Relaxed structures from a DFT study of one Pd atom on free-standing monolayer 1H-MoS2 with a vacancy of one Mo and all its six S neighbours

They can include metastable forms and reference structures, such as a clean host or a free molecule. Learned potentials proposed many of the starting structures, and made any amorphous part.

A slab (Mo26PdS48), relaxed in r2SCAN+rVV10:
75
Lattice="14.2758 8.2421 0 -14.2758 8.2421 0 0 0 17" pbc="T T F"
S -11.281 9.96 6.945
S 11.279 9.96 6.944
S -1.551 4.426 6.968
S 1.549 4.426 6.968
S -4.737 4.541 6.953
S 4.735 4.541 6.953
S -7.954 4.594 6.952
S 7.953 4.593 6.952
S -6.363 7.327 6.953
S -3.159 7.304 6.954
S -0.001 7.29 6.954
S 3.157 7.304 6.954
S 6.361 7.327 6.953
S -9.645 7.361 6.961
S 9.644 7.361 6.961
S -7.97 10.072 6.952
S -4.744 10.094 6.954
S -1.563 10.118 6.956
S 1.561 10.118 6.956
S 4.742 10.094 6.954
S 7.968 10.072 6.952
S -3.081 12.927 6.96
S 3.079 12.927 6.96
S -0.001 13.066 6.954
Pd -0.004 0.056 8.504
Mo -1.455 2.573 8.5
Mo 1.453 2.573 8.5
Mo -3.152 5.443 8.5
Mo -0.001 5.417 8.5
Mo 3.15 5.443 8.5
Mo -9.568 5.528 8.5
Mo -6.345 5.483 8.5
Mo 6.343 5.483 8.5
Mo 9.566 5.528 8.5
Mo -11.29 8.182 8.5
Mo -7.976 8.247 8.5
Mo -4.755 8.242 8.5
Mo -1.574 8.246 8.5
Mo 1.572 8.246 8.5
Mo 4.753 8.242 8.5
Mo 7.974 8.247 8.5
Mo 11.288 8.182 8.5
Mo -9.584 10.945 8.5
Mo 9.582 10.945 8.5
Mo -6.354 10.997 8.5
Mo -3.143 11.036 8.5
Mo 3.141 11.036 8.5
Mo 6.352 10.997 8.5
Mo -0.001 11.093 8.5
Mo -1.565 13.957 8.5
Mo 1.563 13.957 8.5
S -1.551 4.426 10.032
S 1.549 4.426 10.032
S -4.737 4.541 10.047
S 4.735 4.541 10.047
S -7.954 4.593 10.048
S 7.953 4.594 10.048
S -6.363 7.327 10.047
S -3.159 7.304 10.046
S -0.001 7.289 10.046
S 3.157 7.304 10.046
S 6.361 7.327 10.047
S -9.645 7.361 10.039
S 9.643 7.361 10.039
S -7.97 10.072 10.048
S -4.744 10.094 10.046
S -1.563 10.118 10.044
S 1.561 10.118 10.044
S 4.743 10.094 10.046
S 7.968 10.072 10.048
S -3.081 12.927 10.04
S 3.079 12.927 10.04
S -0.001 13.066 10.046
S -11.281 9.961 10.056
S 11.279 9.961 10.055

A slab (Mo26PdS48), relaxed in r2SCAN+rVV10:
75
Lattice="14.2758 8.2421 0 -14.2758 8.2421 0 0 0 17" pbc="T T F"
S -2.99 1.736 6.943
S 0.009 13.035 6.945
S 2.961 1.709 6.955
S -1.554 4.449 6.962
S 1.54 4.444 6.96
S -4.739 4.548 6.952
S 4.731 4.536 6.956
S 7.962 4.598 6.954
S -6.369 7.329 6.954
S -3.164 7.311 6.953
S -0.002 7.298 6.952
S 3.161 7.303 6.954
S 6.37 7.325 6.954
S -9.653 7.352 6.959
S 9.666 7.372 6.968
S -7.981 10.072 6.956
S -4.747 10.098 6.954
S -1.565 10.113 6.953
S 1.568 10.108 6.952
S 4.749 10.089 6.953
S 7.973 10.073 6.953
S 6.321 12.833 6.952
S -3.059 12.93 6.968
S 3.08 12.914 6.961
Mo -1.446 2.611 8.5
Mo 1.407 2.614 8.5
Mo -4.69 2.713 8.5
Mo 4.669 2.695 8.5
Mo -0.005 5.433 8.5
Mo 3.146 5.444 8.5
Mo -6.347 5.484 8.5
Mo -3.155 5.454 8.5
Mo 6.347 5.481 8.5
Mo 9.583 5.534 8.5
Mo -11.303 8.15 8.5
Mo -7.986 8.245 8.5
Mo -4.76 8.246 8.5
Mo -1.576 8.249 8.5
Mo 1.575 8.246 8.5
Mo 4.76 8.239 8.5
Mo 7.985 8.25 8.5
Mo 11.318 8.217 8.5
Pd 14.225 8.225 8.5
Mo -6.355 10.999 8.5
Mo -3.139 11.035 8.5
Mo 3.146 11.026 8.5
Mo 6.355 10.995 8.5
Mo 0.004 11.072 8.5
Mo 4.706 13.763 8.5
Mo -1.505 13.942 8.5
Mo 1.549 13.93 8.5
S 2.961 1.709 10.045
S -1.554 4.449 10.038
S 1.54 4.444 10.04
S -4.739 4.548 10.048
S 4.731 4.536 10.043
S -7.955 4.591 10.048
S 7.962 4.598 10.046
S -6.37 7.33 10.046
S -3.164 7.311 10.047
S -0.002 7.298 10.048
S 3.161 7.303 10.046
S 6.37 7.325 10.046
S -9.654 7.353 10.041
S 9.666 7.372 10.032
S -7.982 10.072 10.044
S -4.747 10.098 10.046
S -1.565 10.113 10.047
S 1.568 10.108 10.048
S 4.748 10.089 10.047
S 7.973 10.073 10.048
S -3.059 12.93 10.032
S 3.08 12.914 10.039
S -2.99 1.736 10.056
S 0.009 13.035 10.055
